Relaxed structures: amorphous SiO2/HfO2 with an oxide layer of 75% Ba and 25% Tl

Each slab has the added oxide between SiO2 below and HfO2 above. Learned potentials melted, quenched and relaxed it. DFT then relaxed only its middle, for up to 12 steps.

A slab (Ba6Hf24O103Si24Tl2), relaxed in r2SCAN:
159
Lattice="10.5 0 0 0 10.5 0 0 0 29" pbc="T T F"
O 10.209 9.089 5.08
O 5.078 9.391 5.145
O 7.659 10.104 5.071
O 9.969 1.146 5.168
O 5.818 1.536 5.185
O 4.571 6.675 5.261
O 2.568 8.235 5.281
O 1.618 2.688 5.431
Si 6.171 0 5.646
O 4.926 4.071 5.632
Si 9.177 10.267 5.601
O 2.42 5.132 5.672
Si 4.148 8.184 5.735
O 7.561 3.459 5.82
Si 1.2 8.951 5.795
O 1.77 10.483 5.806
Si 0.911 1.338 5.937
Si 6.017 2.934 6.024
Si 4.015 5.354 6.05
Si 1.333 4.062 6.265
O 10.188 4.301 6.272
Si 8.727 3.839 6.909
O 0.701 8.116 7.099
O 9.097 10.41 7.241
O 6.209 0.022 7.276
O 4.386 8.223 7.357
O 0.667 1.459 7.536
O 5.759 2.565 7.595
O 4.184 5.686 7.658
O 1.819 3.884 7.787
O 8.077 5.046 7.77
O 8.884 2.545 7.883
Si 9.695 1.157 8.127
Si 5.887 1.155 8.386
Si 4.749 7.035 8.418
O 6.361 6.863 8.628
Si 0.97 7.788 8.633
O 1.743 6.368 8.736
Si 1.53 4.793 9.103
Si 7.263 5.561 9.062
O 2.063 8.929 9.072
O 4.515 0.819 9.193
O 7.032 1.234 9.526
O 10.222 7.854 9.601
O 9.825 0.658 9.69
O 0.023 4.741 9.652
O 6.23 4.561 9.807
O 4.129 7.484 9.89
O 2.561 4.309 10.22
O 8.328 5.987 10.19
Si 2.913 8.503 10.371
Si 4.175 0.717 10.777
Si 9.576 5.183 10.924
O 3.556 9.764 11.115
Si 6.969 1.409 11.151
Si 0.134 7.873 11.186
Si 9.778 0.297 11.314
O 3.229 1.913 11.26
O 1.769 7.919 11.386
Si 3.051 3.54 11.546
Si 6.135 4.335 11.456
O 5.582 0.656 11.622
O 6.862 2.898 11.668
Ba 6.662 7.969 11.692
O 9.795 9.145 11.698
O 8.206 0.593 11.771
O 9.34 3.977 11.848
O 4.564 4.059 11.815
O 10.188 6.464 11.799
O 0.344 0.933 12.261
O 6.632 5.504 12.381
O 2.223 3.781 12.871
Ba 10.421 2.961 13.683
O 6.002 8.046 13.881
Tl 2.958 6.133 14.275
Ba 4.292 2.493 14.392
O 6.758 2.299 14.707
Tl 10.229 6.298 14.933
Ba 6.489 5.899 15.082
Ba 6.679 9.932 15.208
Ba 1.078 9.97 15.21
O 3.208 0.699 15.636
O 3.964 4.639 15.559
O 8.862 7.938 15.624
O 8.957 1.253 15.679
Si 7.925 2.542 15.737
O 8.657 4.015 15.653
O 4.884 2.575 17.316
O 7.55 2.545 17.37
O 10.205 6.08 17.369
O 2.474 6.248 17.448
O 5.016 6.343 17.386
O 4.95 9.568 17.367
O 10.228 9.734 17.378
O 2.384 2.735 17.45
O 7.695 6.123 17.5
O 2.373 9.448 17.453
O 7.699 9.685 17.546
Hf 3.653 0.901 17.596
O 10.105 2.67 17.604
Hf 3.728 4.413 17.573
Hf 8.965 7.907 17.66
Hf 9.031 4.44 17.839
Hf 9.059 0.871 17.87
Hf 3.767 7.903 17.928
Hf 6.211 2.611 18.973
Hf 1.105 2.686 19.004
Hf 1.116 6.15 18.971
Hf 6.328 6.173 18.994
Hf 1.079 9.631 19.011
Hf 6.299 9.657 19.019
O 5.198 4.409 19.054
O 10.462 7.892 19.113
O 5.172 0.872 19.161
O 2.474 0.872 19.348
O 10.474 0.871 19.306
O 10.462 4.461 19.29
O 7.711 0.954 19.443
O 7.712 4.334 19.408
O 2.486 4.439 19.403
O 5.172 7.924 19.37
O 7.707 7.892 19.404
O 2.476 7.885 19.502
O 1.322 2.647 21.108
O 6.573 2.65 21.112
O 6.576 6.148 21.111
O 1.327 6.15 21.111
O 1.325 9.652 21.111
O 6.576 9.651 21.113
O 3.851 2.649 21.31
O 9.101 2.648 21.308
O 3.854 6.147 21.309
O 9.104 6.149 21.306
O 3.853 9.649 21.309
O 9.102 9.649 21.315
Hf 2.74 0.898 21.594
Hf 7.99 0.898 21.598
Hf 2.74 4.399 21.595
Hf 7.989 4.398 21.595
Hf 2.742 7.898 21.595
Hf 7.991 7.898 21.597
Hf 0.077 2.647 22.696
Hf 5.325 2.648 22.7
Hf 0.076 6.147 22.696
Hf 5.328 6.147 22.698
Hf 0.08 9.647 22.699
Hf 5.327 9.649 22.698
O 1.375 0.899 23.068
O 4.182 0.899 23.121
O 6.623 0.9 23.07
O 9.434 0.9 23.123
O 1.372 4.398 23.066
O 4.181 4.399 23.124
O 6.623 4.397 23.069
O 9.432 4.399 23.119
O 1.374 7.9 23.067
O 4.184 7.899 23.12
O 6.624 7.897 23.069
O 9.433 7.896 23.123

A slab (Ba6Hf24O103Si24Tl2), relaxed in r2SCAN:
159
Lattice="10.5 0 0 0 10.5 0 0 0 30" pbc="T T F"
O 7.376 3.233 5.175
O 6.539 0.26 5.583
Si 7.037 1.801 5.96
O 9.09 5.178 6.075
O 6.461 5.6 6.129
Si 7.638 4.477 6.215
O 8.537 1.467 6.487
O 10.352 9.984 6.544
O 4.227 7.091 6.588
O 6.605 8.215 6.647
O 5.668 2.308 6.699
O 0.634 2.072 6.768
O 10.481 7.232 6.803
Si 6.073 9.755 6.799
O 4.453 9.65 6.936
Si 5.798 6.813 6.958
Si 9.944 0.983 7.074
O 2.06 8.692 7.07
O 3.15 3.108 7.165
O 0.946 4.693 7.176
Si 10.15 5.696 7.2
Si 0.469 8.68 7.32
Si 3.575 8.362 7.406
Si 1.544 3.213 7.506
O 7.687 3.846 7.714
Si 4.573 2.698 7.825
O 6.627 10.364 8.215
O 5.784 6.479 8.565
O 9.738 0.863 8.675
O 5.279 3.87 8.74
O 9.519 5.755 8.693
O 4.537 1.378 8.781
O 0.088 8.867 8.902
O 3.736 7.984 8.995
O 1.504 2.949 9.093
Si 6.876 3.673 9.098
Si 5.978 0.838 9.347
O 6.954 2.114 9.583
Si 9.759 10.05 9.702
Si 4.994 7.186 9.813
O 8.25 9.449 9.979
O 7.53 4.684 10.119
Si 9.099 5.124 10.136
O 9.985 3.813 10.43
Si 1.065 3.492 10.574
O 5.805 0.023 10.707
O 6.095 8.065 10.694
O 1.914 4.852 10.806
O 4.157 6.238 10.797
Ba 2.524 10.034 10.764
Si 7.01 9.421 11.014
O 0.078 10.276 11.016
O 1.846 7.605 11.187
O 9.148 6.067 11.446
Si 2.595 6.233 11.405
O 1.306 2.363 11.715
O 7.679 9.974 12.399
O 6.982 4.857 12.856
Si 8.467 5.679 12.919
O 2.71 5.896 12.983
O 7.497 2.102 13.127
O 1.903 0.295 13.23
Si 0.905 1.601 13.213
Ba 0.11 8.502 13.192
O 9.851 1 13.253
Si 8.257 0.682 13.433
O 9.143 4.284 13.59
Si 7.603 3.607 13.77
O 8.571 6.994 13.759
Ba 3.685 3.576 13.894
O 3.017 8.255 14.142
Tl 6.303 8.059 14.334
O 4.486 1.321 14.424
O 1.22 2.652 14.362
Si 2.808 6.674 14.463
Hf 3.44 10.222 14.775
O 8.012 0.023 14.871
O 1.205 6.567 14.97
O 7.165 3.642 15.295
O 3.847 5.769 15.25
O 10.407 8.607 16.047
O 4.765 9.541 16.12
Ba 9.8 3.656 16.233
O 2.329 10.414 16.32
Si 0.584 7.165 16.399
O 7.368 8.276 16.449
Tl 5.946 1.552 16.485
Hf 8.914 9.875 16.639
O 9.732 1.101 16.822
O 10.014 6.182 17.073
Ba 6.132 5.46 17.326
O 1.926 7.237 17.334
O 4.573 7.497 17.656
Hf 3.055 8.978 17.652
Hf 6.009 8.911 17.757
Ba 1.411 1.509 18.146
O 7.822 10.017 18.375
O 4.447 10.144 18.636
O 8.304 4.612 18.711
O 1.395 9.657 18.65
O 1.103 4.707 18.828
O 4.208 4.768 18.787
Hf 9.769 6.044 19.195
Hf 2.689 6.1 19.18
O 8.707 7.603 19.58
O 6.157 8.268 19.672
O 6.247 2.664 19.833
O 3.201 7.992 19.806
O 0.883 7.081 19.922
O 9.898 2.59 20.152
O 2.765 2.667 20.229
Hf 7.998 9.278 20.334
Hf 7.937 3.61 20.411
Hf 4.617 3.683 20.437
Hf 1.192 8.975 20.494
Hf 4.612 9.367 20.531
Hf 1.018 3.631 20.586
O 9.876 9.941 20.862
O 6.331 4.889 21.001
O 9.78 5.043 20.977
O 2.805 5.188 20.976
O 2.782 10.217 21.033
O 6.34 10.365 21.032
O 1.073 3.813 22.622
O 4.567 3.814 22.621
O 8.07 3.818 22.616
O 1.068 9.064 22.619
O 4.576 9.066 22.617
O 8.067 9.066 22.619
O 1.069 1.089 22.819
O 4.573 1.089 22.813
O 8.071 1.094 22.804
O 1.073 6.339 22.814
O 4.57 6.341 22.811
O 8.07 6.342 22.812
Hf 2.821 5.224 23.107
Hf 6.319 5.226 23.102
Hf 9.82 5.228 23.102
Hf 2.82 10.477 23.102
Hf 6.323 10.474 23.102
Hf 9.818 10.476 23.103
Hf 1.07 2.562 24.206
Hf 4.572 2.559 24.204
Hf 8.07 2.56 24.198
Hf 1.071 7.811 24.202
Hf 4.572 7.81 24.202
Hf 8.069 7.811 24.203
O 2.822 1.411 24.63
O 6.325 1.409 24.627
O 9.816 1.413 24.629
O 2.82 3.852 24.581
O 6.319 3.851 24.572
O 9.819 3.854 24.573
O 2.822 6.663 24.63
O 6.319 6.66 24.629
O 9.82 6.662 24.628
O 2.821 9.104 24.571
O 6.32 9.103 24.578
O 9.815 9.104 24.575

A slab (Ba6Hf24O103Si24Tl2), relaxed in r2SCAN:
159
Lattice="10.5 0 0 0 10.5 0 0 0 30" pbc="T T F"
O 6.931 1.698 5.372
O 6.355 4.455 5.602
O 7.755 9.486 5.596
O 8.863 3.273 5.721
O 6.727 7.056 5.871
Si 7.271 3.165 6.016
O 9.401 7.14 5.959
Si 6.895 0.259 6.174
O 0.881 2.665 6.209
O 5.298 10.439 6.176
O 4.234 6.1 6.286
Si 8.002 7.991 6.258
Si 5.842 5.8 6.417
O 1.516 6.285 6.425
O 3.029 1.208 6.794
O 3.01 3.944 6.816
Si 10.006 3.238 6.858
Si 2.876 5.554 7.01
Si 10.464 6.344 6.965
Si 2.219 2.569 7.128
O 10.113 4.796 7.304
Si 4.367 0.51 7.379
O 7.133 3.147 7.629
O 7.339 0.576 7.732
O 8.03 8.326 7.843
O 6.109 5.636 8.004
O 9.803 2.257 8.177
O 5.075 1.674 8.282
O 4.183 9.731 8.341
O 10.271 7.116 8.389
Si 6.678 1.872 8.499
O 2.779 5.827 8.61
O 1.797 2.549 8.708
Si 8.895 7.682 9.047
Si 0.316 2.379 9.435
O 8.226 6.209 9.402
Si 6.729 5.619 9.506
O 2.853 8.179 9.866
Si 3.914 9.398 9.897
O 7.306 1.829 9.962
O 6.309 4.117 9.976
Si 2.636 6.599 10.038
O 10.402 3.679 10.322
O 8.972 8.67 10.281
O 0.439 1.17 10.501
O 5.333 8.981 10.564
O 3.355 0.133 10.805
O 1.279 6.259 10.838
O 6.225 6.455 10.798
Si 6.817 2.964 11.032
O 3.783 5.942 10.973
Ba 3.375 3.216 11.182
O 8.866 0.304 11.82
O 8.081 3.64 11.786
Si 9.671 3.826 11.785
Si 8.769 9.178 11.811
O 5.66 2.389 11.901
Si 5.104 6.135 11.931
Si 10.313 0.993 12.027
Si 5.704 8.897 12.154
Si 1.068 5.843 12.432
O 7.296 8.838 12.38
Si 3.39 0.018 12.488
O 10.017 5.236 12.466
O 10.207 2.52 12.635
O 9.951 8.541 12.682
O 5.049 7.537 12.779
O 2.505 9.193 12.816
O 1.994 4.642 12.938
O 4.949 10.118 12.89
O 5.14 4.958 12.97
O 0.633 0.167 13.095
O 3.111 1.462 13.094
O 1.288 7.125 13.388
Si 0.953 8.881 13.398
Ba 5.31 2.535 14.436
Ba 1.432 2.422 14.897
Ba 3.472 6.106 14.876
O 0.928 9.005 15.011
O 3.412 3.796 15.601
O 5.649 0.604 15.999
Tl 7.913 10.077 16.236
O 2.65 0.422 16.566
Ba 9.625 5.814 16.853
Hf 1.395 9.379 16.891
O 6.089 8.605 17.111
O 3.075 8.379 17.235
Hf 4.547 10.149 17.211
O 0.297 3.612 17.259
O 10.052 8.411 17.355
Ba 2.923 2.985 18.034
Tl 6.509 3.003 18.079
O 4.559 1.102 18.608
O 8.451 4.303 18.619
O 8.422 1.517 18.717
O 8.231 6.825 18.849
O 0.999 1.519 18.872
Hf 9.94 2.849 18.927
O 4.655 6.655 18.933
Hf 6.411 7.913 18.946
O 1.217 6.781 19.013
O 1.283 9.34 18.981
Hf 2.987 8.092 19.395
Hf 9.854 8.245 19.374
O 4.87 9.215 19.363
O 7.853 9.284 19.455
O 2.986 4.503 20.144
O 6.383 4.375 20.321
Hf 8.2 5.403 20.341
O 10.213 4.341 20.351
Hf 1.225 0.376 20.482
Hf 4.516 0.443 20.515
Hf 8.282 0.494 20.462
Hf 1.296 5.525 20.561
Hf 4.752 5.47 20.553
O 9.99 9.736 20.693
O 2.903 9.616 20.759
O 6.414 1.23 20.922
O 6.459 6.901 20.907
O 9.892 6.857 20.941
O 2.946 1.643 20.961
O 9.909 1.734 20.954
O 2.978 6.896 21.029
O 1.194 0.464 22.625
O 4.697 0.464 22.625
O 8.192 0.458 22.622
O 1.188 5.712 22.623
O 4.695 5.715 22.62
O 8.198 5.708 22.621
O 1.195 2.989 22.814
O 4.694 2.99 22.811
O 8.194 2.984 22.817
O 1.194 8.239 22.814
O 4.694 8.241 22.812
O 8.196 8.235 22.814
Hf 2.944 1.873 23.106
Hf 6.443 1.871 23.107
Hf 9.945 1.87 23.106
Hf 2.943 7.125 23.104
Hf 6.443 7.122 23.102
Hf 9.944 7.119 23.107
Hf 1.194 4.457 24.205
Hf 4.694 4.457 24.202
Hf 8.194 4.456 24.205
Hf 1.195 9.706 24.207
Hf 4.695 9.707 24.205
Hf 8.194 9.704 24.205
O 2.944 0.498 24.577
O 6.445 0.498 24.581
O 9.942 0.496 24.577
O 2.945 3.308 24.631
O 6.441 3.308 24.632
O 9.946 3.305 24.632
O 2.942 5.748 24.573
O 6.444 5.749 24.573
O 9.942 5.746 24.582
O 2.945 8.556 24.633
O 6.443 8.556 24.628
O 9.945 8.555 24.633

A slab (Ba6Hf24O103Si24Tl2), relaxed in r2SCAN:
159
Lattice="10.5 0 0 0 10.5 0 0 0 30" pbc="T T F"
O 0.493 5.216 5.326
O 2.573 7.153 5.514
O 10.473 7.84 5.769
O 10.097 2.412 5.929
Si 1.056 6.641 5.951
O 5.292 7.533 6.033
O 3.752 9.564 6.066
O 7.954 8.522 6.179
Si 0.107 3.94 6.318
O 7.368 5.939 6.394
Si 3.743 7.962 6.366
O 5.491 1.182 6.532
Si 6.806 7.455 6.649
Si 9.496 8.738 6.721
O 10.063 10.273 6.656
O 2.925 1.389 6.805
Si 4.159 0.345 6.958
Si 9.605 1.288 7.038
O 1.523 3.655 7.022
O 8.011 1.134 7.066
O 6.892 3.44 7.186
O 9.396 4.462 7.256
Si 7.82 4.749 7.419
Si 6.64 1.864 7.463
O 1.114 6.364 7.543
Si 2.595 2.684 7.695
O 3.295 7.754 7.93
O 3.906 3.559 8.015
O 6.683 7.696 8.261
O 9.544 8.254 8.282
O 10.08 1.79 8.532
O 5.128 5.672 8.483
O 4.412 10.347 8.494
Si 2.109 6.927 8.675
O 7.615 5.301 8.937
O 6.284 1.548 9.029
O 2.072 2.208 9.132
Si 4.027 4.717 9.136
Si 6.416 6.373 9.145
O 2.665 5.593 9.415
O 0.748 10.247 9.522
Si 10.42 8.839 9.556
Si 5.505 0.276 9.698
Si 0.714 1.399 9.655
O 1.16 7.734 9.728
O 6.598 9.638 10.145
O 4.617 4.22 10.545
Ba 0.05 4.964 10.582
O 5.911 6.541 10.684
O 9.299 8.827 10.694
O 8.417 0.752 10.851
O 4.715 0.761 11.028
O 0.459 1.976 11.106
Si 7.937 9.698 11.153
O 8.305 3.41 11.52
Si 5.139 5.375 11.6
O 8.629 5.994 11.735
Si 8.201 1.846 12.023
O 3.8 5.918 12.304
Si 7.898 4.762 12.401
O 1.624 4.035 12.519
Si 5.11 1.216 12.581
O 6.706 1.603 12.612
O 6.283 4.824 12.579
O 1.315 6.596 12.698
O 7.696 9.29 12.65
Si 2.349 5.418 13.032
O 9.249 1.613 13.204
Hf 0.715 2.299 13.201
Ba 2.522 9.007 13.241
O 4.3 2.409 13.261
O 4.806 10.479 13.612
O 2.021 1.042 13.692
O 8.521 4.608 13.887
Ba 9.362 7.544 13.982
O 2.857 5.195 14.545
Ba 7.626 0.109 14.922
O 0.044 3.108 14.943
O 10.433 9.835 14.898
Hf 3.743 1.362 15.014
Si 9.387 4.198 15.188
O 1.844 7.734 15.45
O 10.126 5.518 15.743
O 5.547 1.662 15.947
Si 3.5 4.483 15.867
O 5.115 4.521 15.918
O 2.977 10.197 15.892
O 2.959 2.96 15.981
O 7.43 8.212 16.017
O 8.288 3.59 16.235
Hf 1.089 9.468 16.366
Ba 4.531 7.748 16.698
Hf 1.099 6.471 16.832
Hf 6.401 3.213 16.862
O 2.936 5.479 17.03
O 10.136 7.968 16.982
Hf 8.207 8.003 17.794
O 0.575 0.218 17.951
Ba 10.223 2.754 17.964
O 2.045 7.997 18.096
O 7.266 1.836 18.183
O 0.619 5.236 18.45
O 6.052 4.281 18.527
O 6.23 8.11 18.514
O 8.348 6.24 18.842
O 8.405 9.728 18.886
Hf 10.306 10.055 19.602
O 10.339 7.973 19.729
Hf 7.518 0.99 19.909
Hf 10.068 5.876 19.912
O 9.122 4.095 20.023
Tl 3.563 4.834 20.039
O 9.429 1.269 20.104
Hf 7.198 4.538 20.076
O 3.93 7.626 20.064
Hf 1.968 7.969 20.082
Hf 5.771 8.029 20.398
Tl 3.992 1.036 20.489
O 1.527 9.802 20.797
O 6.386 9.939 20.843
O 6.711 2.706 20.851
O 1.43 6.224 20.909
O 6.551 6.267 20.936
O 5.171 1.059 22.575
O 10.422 1.056 22.57
O 5.172 4.563 22.577
O 10.423 4.558 22.567
O 5.171 8.059 22.577
O 10.421 8.057 22.567
O 2.451 1.056 22.774
O 7.701 1.055 22.761
O 2.453 4.554 22.771
O 7.702 4.556 22.762
O 2.452 8.057 22.772
O 7.698 8.053 22.769
Hf 1.339 2.805 23.056
Hf 6.587 2.805 23.052
Hf 1.339 6.306 23.052
Hf 6.584 6.303 23.06
Hf 1.338 9.805 23.055
Hf 6.586 9.806 23.055
Hf 3.926 1.056 24.162
Hf 9.172 1.053 24.153
Hf 3.924 4.555 24.163
Hf 9.175 4.553 24.152
Hf 3.924 8.056 24.164
Hf 9.175 8.052 24.154
O 5.222 2.809 24.529
O 10.47 2.808 24.527
O 5.221 6.306 24.539
O 10.47 6.303 24.524
O 5.223 9.808 24.533
O 10.471 9.802 24.527
O 2.779 2.806 24.588
O 8.028 2.803 24.576
O 2.778 6.306 24.583
O 8.029 6.301 24.581
O 2.78 9.806 24.587
O 8.03 9.806 24.576

A slab (Ba6Hf24O103Si24Tl2), relaxed in r2SCAN:
159
Lattice="10.5 0 0 0 10.5 0 0 0 30" pbc="T T F"
O 1.396 0.926 5.487
O 4.021 1.155 5.529
O 2.792 8.955 5.534
O 6.609 2.054 5.683
O 0.823 3.657 5.793
Si 2.76 0.124 5.948
O 9.337 1.757 5.935
O 4.261 6.503 5.984
O 4.731 3.863 6.058
Si 0.438 2.083 6.178
Si 5.057 2.26 6.215
O 1.676 6.366 6.382
Si 2.963 7.455 6.365
O 9.622 5.495 6.594
Si 7.914 2.068 6.688
Si 0.707 5.04 6.731
Si 5.08 5.308 6.783
O 6.716 5.609 6.795
O 8.079 3.522 7.392
Si 8.201 5.135 7.364
O 2.84 0.066 7.567
O 0.707 1.94 7.76
O 5.08 1.998 7.828
O 3.342 8.028 7.842
O 7.493 1.018 7.879
O 5.368 9.921 8.142
O 1.086 4.467 8.243
O 4.499 5.243 8.312
Si 3.788 9.513 8.335
Si 6.01 0.874 8.557
O 8.447 5.785 8.821
Si 0.792 3.009 8.962
O 2.211 2.605 9.703
Ba 1.742 6.656 9.692
Si 4.7 5.399 9.931
O 3.527 9.382 9.922
O 10.104 3.124 9.961
O 6.007 1.053 10.128
O 0.865 8.842 10.185
O 8.672 9.145 10.334
O 6.029 4.633 10.359
O 4.451 6.957 10.411
Si 8.484 5.99 10.457
O 3.385 4.737 10.569
O 5.956 9.069 10.594
O 9.865 6.807 10.797
Si 4.49 8.528 10.907
Si 2.88 3.232 11.037
O 7.33 7.017 10.965
Si 10.062 8.52 10.959
Si 7.372 8.634 11.154
O 4.252 2.448 11.446
O 8.27 4.728 11.479
Si 5.611 1.595 11.591
Si 6.72 4.208 11.821
O 6.875 2.568 11.939
O 1.955 3.427 12.282
Ba 10.097 2.343 12.414
O 4.046 8.764 12.428
O 10.051 8.823 12.561
O 7.486 9.184 12.652
O 5.38 0.521 12.772
O 5.893 4.683 13.06
Si 4.176 10.075 13.475
O 2.898 0.477 13.638
Si 8.834 9.318 13.61
Tl 10.212 6.19 14.012
O 9.131 0.294 14.12
Tl 5.958 6.925 14.107
Ba 3.651 2.989 14.421
O 0.926 2.551 14.628
O 8.631 8.124 14.681
O 4.615 9.388 14.891
O 1.528 7.181 15.473
Ba 1.263 0.179 15.657
O 4.027 5.729 15.749
O 9.57 4.091 15.79
Si 0.553 3.426 15.912
O 1.742 4.584 15.971
Si 2.477 6.031 16.148
O 4.86 1.091 16.316
Ba 7.616 1.659 16.262
O 6.71 9.708 16.439
Si 5.077 9.998 16.404
O 6.656 4.088 16.602
O 6.966 6.587 16.677
Hf 8.1 8.274 16.742
O 9.877 9.251 16.789
O 0.649 2.381 17.146
O 9.506 6.642 17.101
Hf 8.376 4.952 17.265
Hf 5.323 5.439 17.34
Hf 0.623 7.813 17.377
O 4.404 9.195 17.645
O 2.491 6.639 17.653
O 1.766 9.431 18.055
O 8.641 3.121 18.22
O 4.383 4.08 18.393
O 0.462 4.601 18.842
O 7.985 8.441 18.783
O 4.944 6.637 19.005
Hf 3.259 8.056 19.033
Hf 0.156 2.57 19.124
O 7.443 5.314 19.122
O 9.614 0.662 19.255
O 0.776 7.668 19.352
O 1.556 1.298 19.747
O 6.94 1.401 19.71
Ba 4.128 1.351 19.921
Hf 0.78 9.948 19.941
Hf 7.635 3.288 19.976
Hf 7.913 10.175 20.11
Hf 4.115 4.989 20.19
Hf 0.807 5.823 20.316
Hf 7.703 7.057 20.257
O 2.766 6.507 20.378
O 2.669 9.248 20.559
O 9.486 3.321 20.704
O 2.573 3.841 20.667
O 5.826 3.8 20.71
O 9.433 6.431 20.666
O 6.441 8.807 20.703
O 9.521 9.138 20.775
O 0.799 5.079 22.309
O 4.303 5.076 22.311
O 7.797 5.078 22.311
O 0.795 10.327 22.309
O 4.305 10.327 22.312
O 7.795 10.328 22.312
O 0.799 2.547 22.499
O 4.301 2.546 22.501
O 7.803 2.548 22.503
O 0.795 7.799 22.513
O 4.299 7.798 22.51
O 7.793 7.797 22.511
Hf 2.551 3.661 22.787
Hf 6.052 3.664 22.787
Hf 9.551 3.662 22.789
Hf 2.547 8.909 22.794
Hf 6.047 8.914 22.799
Hf 9.544 8.911 22.796
Hf 0.797 1.075 23.893
Hf 4.299 1.075 23.894
Hf 7.799 1.076 23.896
Hf 0.796 6.321 23.899
Hf 4.298 6.322 23.899
Hf 7.794 6.322 23.9
O 2.548 2.217 24.312
O 6.05 2.222 24.314
O 9.552 2.22 24.318
O 2.547 5.022 24.265
O 6.048 5.024 24.269
O 9.548 5.024 24.267
O 2.547 7.465 24.322
O 6.044 7.469 24.328
O 9.543 7.466 24.323
O 2.547 10.275 24.266
O 6.048 10.279 24.275
O 9.544 10.276 24.268

A slab (Ba6Hf24O103Si24Tl2), relaxed in r2SCAN:
159
Lattice="10.5 0 0 0 10.5 0 0 0 29" pbc="T T F"
O 1.267 0.123 5.016
O 0.49 7.967 5.12
O 6.557 0.323 5.21
O 2.345 2.781 5.188
O 3.813 0.568 5.327
O 9.202 10.196 5.256
O 9.549 5.747 5.508
Si 2.338 1.19 5.645
O 5.148 8.707 5.617
Si 0.176 9.542 5.588
O 1.743 5.409 5.673
O 7.135 4.186 5.834
O 4.388 4.452 5.901
Si 0.481 6.482 5.906
O 7.004 6.656 5.929
Si 5.132 10.328 5.873
Si 2.765 4.144 6.043
Si 7.849 10.387 6.141
Si 8.097 5.47 6.209
Si 6.256 7.944 6.548
Si 5.749 4.013 6.724
O 7.51 8.94 6.812
O 1.971 1.234 7.229
O 0.181 9.492 7.202
O 5.652 2.505 7.278
O 7.8 0.941 7.402
O 5.297 0.058 7.499
O 0.517 6.892 7.48
O 2.685 3.723 7.613
O 8.501 5.274 7.785
O 5.387 7.601 7.878
Si 6.307 1.23 8.05
O 5.978 4.854 8.115
Si 0.326 8.301 8.27
Si 2.272 2.344 8.358
Si 7.345 5.116 8.998
O 1.764 8.749 8.967
O 0.861 2.745 9.083
Si 5.026 6.794 9.28
O 9.585 8.191 9.251
O 3.331 1.841 9.456
O 6.657 1.411 9.619
O 6.644 6.454 9.785
O 7.71 3.798 9.914
O 4.195 5.494 9.851
O 4.009 7.91 10.089
O 9.355 1.576 10.306
Si 2.363 8.315 10.418
Si 7.815 2.234 10.47
Si 0.279 2.39 10.535
O 9.432 5.979 10.705
Si 9.884 7.558 10.723
O 1.034 7.402 10.859
Si 3.155 1.961 11.099
O 1.509 1.675 11.334
O 3.333 3.561 11.45
Si 4.032 5.005 11.421
O 10.252 3.602 11.464
O 2.454 9.379 11.634
O 8.973 8.403 11.713
Ba 6.341 8.679 11.811
O 4.22 1.137 11.901
O 7.591 1.92 12.033
O 5.538 4.98 12.048
Si 9.701 5.013 11.99
O 3.039 6.006 12.237
O 8.28 4.964 12.784
O 0.365 5.616 12.963
Hf 8.962 0.622 13.089
Si 1.783 9.442 13.178
O 0.227 10.05 13.225
Si 6.656 5.253 13.262
Si 1.895 6.202 13.423
O 1.579 7.818 13.496
O 6.632 6.827 13.62
O 7.465 10.056 13.667
Ba 5.52 1.78 13.87
Ba 9.25 7.607 14.16
O 2.673 10.186 14.258
O 6.381 4.14 14.381
O 9.246 1.681 14.608
O 2.296 5.613 14.828
Tl 8.663 3.812 15.534
Ba 0.998 0.8 16.072
Ba 6.209 8.496 16.105
Tl 1.158 7.487 16.388
O 8.602 8.132 16.372
Ba 3.718 4.619 17.277
O 5.051 6.949 17.815
O 2.231 2.347 17.9
O 4.979 2.413 17.864
O 10.137 10.092 17.994
O 10.106 2.834 18.055
O 10.172 6.206 18.054
O 2.364 6.664 18.141
O 2.355 9.842 18.127
O 4.877 9.836 18.064
O 7.643 2.883 18.157
O 7.664 6.292 18.225
O 7.596 9.93 18.174
Hf 8.865 8.083 18.352
Hf 3.71 1.042 18.574
Hf 8.885 1.152 18.626
Hf 8.905 4.595 18.626
Hf 3.671 8.193 18.667
O 5.16 4.65 19.464
Hf 1.09 2.864 19.61
Hf 6.136 2.894 19.572
Hf 6.183 6.364 19.613
Hf 1.043 6.279 19.672
O 10.396 8.129 19.706
Hf 0.949 9.883 19.67
Hf 6.259 9.867 19.718
O 5.078 1.097 20.045
O 10.329 1.14 20.006
O 2.281 4.561 20.009
O 10.308 4.559 19.996
O 2.366 1.112 20.15
O 7.59 1.111 20.148
O 5.067 8.136 20.087
O 7.611 8.147 20.058
O 7.59 4.588 20.156
O 2.336 8.154 20.2
O 1.191 2.862 21.794
O 6.437 2.867 21.799
O 1.183 6.365 21.798
O 6.435 6.361 21.784
O 1.184 9.856 21.799
O 6.437 9.857 21.793
O 3.715 2.86 21.993
O 8.964 2.864 21.987
O 3.709 6.361 21.986
O 8.962 6.364 21.997
O 3.712 9.859 21.987
O 8.963 9.865 22
Hf 2.6 1.11 22.279
Hf 7.851 1.114 22.283
Hf 2.599 4.611 22.277
Hf 7.848 4.614 22.278
Hf 2.594 8.111 22.281
Hf 7.85 8.113 22.278
Hf 5.183 2.861 23.382
Hf 10.435 2.863 23.376
Hf 5.185 6.36 23.369
Hf 10.433 6.362 23.385
Hf 5.183 9.858 23.375
Hf 10.435 9.862 23.387
O 1.228 1.113 23.749
O 1.228 4.614 23.749
O 6.477 4.617 23.75
O 6.476 8.107 23.745
O 4.037 1.109 23.806
O 6.477 1.11 23.75
O 9.288 1.119 23.811
O 4.037 4.612 23.803
O 9.286 4.611 23.806
O 1.227 8.113 23.759
O 4.036 8.111 23.802
O 9.285 8.114 23.811
